Relaxed crystal structures

LiPa3S8 (Amm2), relaxed in r2SCAN+rVV10:
{"group": "Amm2", "cell": {"a": 5.163, "b": 13.999, "c": 8.529}, "sites": [["Li", "2a", 0, 0, 0], ["Pa", "2b", 0.5, 0, 0.3731], ["Pa", "4e", 0.5, 0.191, 0.898], ["S", "2a", 0, 0, 0.3141], ["S", "2b", 0.5, 0, 0.924], ["S", "4d", 0, 0.1806, 0.908], ["S", "4e", 0.5, 0.1361, 0.5842], ["S", "4e", 0.5, 0.1588, 0.2082]]}

LiNbS2 (P63/mmc), relaxed in r2SCAN+rVV10:
{"group": "P6_3/mmc", "cell": {"a": 3.36, "c": 12.827}, "sites": [["Li", "2a", 0, 0, 0], ["Nb", "2b", 0, 0, 0.25], ["S", "4f", "1/3", "2/3", 0.1273]]}

LiPaP2 (I41/amd), relaxed in r2SCAN+rVV10:
{"group": "I4_1/amd", "origin": 1, "cell": {"a": 5.404, "c": 12.244}, "sites": [["Pa", "4a", 0, 0, 0], ["Li", "4b", 0, 0, 0.5], ["P", "8e", 0, 0, 0.224]]}

LiPaP2 (P21/c), relaxed in r2SCAN+rVV10:
{"group": "P2_1/c", "cell": {"a": 6.728, "b": 7.018, "c": 6.696, "beta": 105.06}, "sites": [["Pa", "4e", 0.2957, 0.0611, 0.1916], ["Li", "4e", 0.1519, 0.6206, 0.109], ["P", "4e", 0.0601, 0.3599, 0.2974], ["P", "4e", 0.4338, 0.7571, 0.4771]]}

PaPS (P21/c), relaxed in r2SCAN+rVV10:
{"group": "P2_1/c", "cell": {"a": 6.53, "b": 6.721, "c": 6.656, "beta": 101.74}, "sites": [["Pa", "4e", 0.2946, 0.0516, 0.1997], ["S", "4e", 0.0652, 0.3431, 0.3275], ["P", "4e", 0.4315, 0.759, 0.487]]}

Pa2C2S (P-3m1), relaxed in r2SCAN:
{"group": "P-3m1", "cell": {"a": 3.92, "c": 6.751}, "sites": [["Pa", "2d", "1/3", "2/3", 0.2865], ["C", "2d", "1/3", "2/3", 0.6322], ["S", "1a", 0, 0, 0]]}

Pa2CS3 (Ibam), relaxed in r2SCAN+rVV10:
{"group": "Ibam", "cell": {"a": 6.393, "b": 13.178, "c": 5.614}, "sites": [["Pa", "8j", 0.1929, 0.1038, 0], ["C", "4a", 0, 0, 0.25], ["S", "4b", 0.5, 0, 0.25], ["S", "8j", 0.1916, 0.8081, 0]]}

Pa2CS3 (Pccm), relaxed in r2SCAN+rVV10:
{"group": "Pccm", "cell": {"a": 6.111, "b": 6.71, "c": 5.646}, "sites": [["Pa", "4q", 0.1948, 0.2091, 0], ["C", "2e", 0, 0, 0.25], ["S", "2f", 0.5, 0, 0.25], ["S", "4q", 0.2295, 0.6269, 0]]}

LiMoS2 (P-1), relaxed in r2SCAN+rVV10:
{"group": "P-1", "cell": {"a": 6.796, "b": 6.625, "c": 6.223, "alpha": 90.24, "beta": 89.91, "gamma": 119.6}, "sites": [["Mo", "2i", 0.7091, 0.7011, 0.4998], ["Mo", "2i", 0.692, 0.2498, 0.4963], ["S", "2i", 0.4311, 0.5869, 0.7748], ["S", "2i", 0.3958, 0.0775, 0.7474], ["S", "2i", 0.93, 0.5831, 0.7208], ["S", "2i", 0.9094, 0.0872, 0.7009], ["Li", "2i", 0.7918, 0.7728, -0.009], ["Li", "2i", 0.7599, 0.2502, -0.0205]]}

PaPS (Pca21), relaxed in r2SCAN:
{"group": "Pca2_1", "cell": {"a": 6.789, "b": 6.48, "c": 6.396}, "sites": [["Pa", "4a", 0.0455, 0.2826, 0.25], ["S", "4a", 0.3737, 0.0783, 0.1208], ["P", "4a", 0.2481, 0.5541, -0.0068]]}

LiPaP2 (Pbcn), relaxed in r2SCAN:
{"group": "Pbcn", "cell": {"a": 6.615, "b": 7.389, "c": 6.778}, "sites": [["Pa", "4c", 0, 0.1582, 0.25], ["Li", "4c", 0, 0.6481, 0.25], ["P", "8d", 0.2577, 0.402, 0.429]]}

LiPa7P4S12 (P1), relaxed in r2SCAN+rVV10:
{"group": "P1", "cell": {"a": 6.423, "b": 9.402, "c": 9.4, "alpha": 91.58, "beta": 97.02, "gamma": 97.43}, "sites": [["Li", "1a", 0.27, 0.126, 0.074], ["Pa", "1a", 0.3133, 0.6508, 0.6073], ["Pa", "1a", 0.7388, 0.4442, 0.9117], ["Pa", "1a", 0.7285, 0.9502, 0.3974], ["Pa", "1a", 0.7333, 0.9009, 0.9593], ["Pa", "1a", 0.7264, 0.3961, 0.4583], ["Pa", "1a", 0.3149, 0.5915, 0.1555], ["Pa", "1a", 0.3147, 0.0941, 0.6599], ["S", "1a", 0.0992, 0.3618, 1.0075], ["S", "1a", 0.1003, 0.8602, 0.4966], ["S", "1a", 0.9446, 0.5456, 0.6945], ["S", "1a", 0.9364, 0.0468, 0.1918], ["S", "1a", 0.9507, 0.6869, 0.0568], ["S", "1a", 0.9479, 0.186, 0.5538], ["S", "1a", 0.0972, 0.4981, 0.3702], ["S", "1a", 0.0918, 0.9752, 0.852], ["S", "1a", 0.4549, 0.1473, 0.3999], ["S", "1a", 0.4485, 0.879, 0.156], ["S", "1a", 0.5915, 0.1566, 0.9047], ["S", "1a", 0.6003, 0.4022, 0.1709], ["P", "1a", 0.4612, 0.6449, 0.8949], ["P", "1a", 0.4529, 0.387, 0.6609], ["P", "1a", 0.5933, 0.6588, 0.409], ["P", "1a", 0.5943, 0.8963, 0.6652]]}

LiPa7As4S12 (P1), relaxed in r2SCAN:
{"group": "P1", "cell": {"a": 6.554, "b": 9.595, "c": 9.579, "alpha": 89.79, "beta": 97.74, "gamma": 98.45}, "sites": [["Li", "1a", 0.27, 0.126, 0.074], ["Pa", "1a", 0.2971, 0.643, 0.6069], ["Pa", "1a", 0.737, 0.4355, 0.9209], ["Pa", "1a", 0.7293, 0.9489, 0.3982], ["Pa", "1a", 0.7376, 0.8982, 0.967], ["Pa", "1a", 0.7264, 0.3863, 0.4601], ["Pa", "1a", 0.3074, 0.5868, 0.1589], ["Pa", "1a", 0.3101, 0.0856, 0.6625], ["S", "1a", 0.0841, 0.3572, 0.0323], ["S", "1a", 0.0845, 0.8551, 0.5207], ["S", "1a", 0.9493, 0.5118, 0.6986], ["S", "1a", 0.9487, 0.024, 0.196], ["S", "1a", 0.9568, 0.6806, 0.0393], ["S", "1a", 0.9605, 0.1811, 0.5325], ["S", "1a", 0.0793, 0.5136, 0.371], ["S", "1a", 0.0802, 0.9953, 0.8576], ["S", "1a", 0.4614, 0.1384, 0.4077], ["S", "1a", 0.4564, 0.8717, 0.1588], ["S", "1a", 0.5921, 0.1491, 0.9063], ["S", "1a", 0.5913, 0.4015, 0.1747], ["As", "1a", 0.4535, 0.6374, 0.8977], ["As", "1a", 0.4444, 0.3802, 0.6623], ["As", "1a", 0.5934, 0.652, 0.4156], ["As", "1a", 0.5956, 0.8902, 0.6692]]}

Pa4N6S (R-3m), relaxed in r2SCAN:
{"group": "R-3m", "cell": {"a": 3.853, "c": 39.317}, "sites": [["S", "3a", 0, 0, 0], ["Pa", "6c", 0, 0, 0.3846], ["Pa", "6c", 0, 0, 0.2045], ["N", "6c", 0, 0, 0.2731], ["N", "6c", 0, 0, 0.4369], ["N", "6c", 0, 0, 0.1465]]}

Li3Pa7P6S10 (P1), relaxed in r2SCAN+rVV10:
{"group": "P1", "cell": {"a": 6.576, "b": 9.46, "c": 9.471, "alpha": 89.49, "beta": 98.48, "gamma": 98.37}, "sites": [["Li", "1a", 0.28, 0.135, 0.06], ["Li", "1a", 1.089, 0.2601, 0.3164], ["Li", "1a", 0.1715, 0.9166, 0.3102], ["Pa", "1a", 0.294, 0.6461, 0.6261], ["Pa", "1a", 0.7175, 0.4414, 0.9312], ["Pa", "1a", 0.6965, 0.9484, 0.4135], ["Pa", "1a", 0.7082, 0.897, 0.9685], ["Pa", "1a", 0.7014, 0.4023, 0.4791], ["Pa", "1a", 0.2996, 0.5916, 0.1684], ["Pa", "1a", 0.2943, 0.0954, 0.6796], ["S", "1a", 0.0741, 0.3556, 0.0499], ["S", "1a", 0.0581, 0.8555, 0.5312], ["S", "1a", 0.9361, 0.526, 0.7151], ["S", "1a", 0.914, 0.0384, 0.2055], ["S", "1a", 0.9419, 0.6869, 0.0592], ["S", "1a", 0.9316, 0.1887, 0.5446], ["S", "1a", 0.0643, 0.5145, 0.3843], ["S", "1a", 0.0594, 0.9956, 0.8651], ["S", "1a", 0.4242, 0.1468, 0.4145], ["S", "1a", 0.5833, 0.4027, 0.1907], ["P", "1a", 0.4363, 0.8762, 0.1658], ["P", "1a", 0.5874, 0.1566, 0.9101], ["P", "1a", 0.443, 0.6394, 0.911], ["P", "1a", 0.4348, 0.3876, 0.6753], ["P", "1a", 0.5637, 0.6579, 0.4287], ["P", "1a", 0.5618, 0.8971, 0.6765]]}
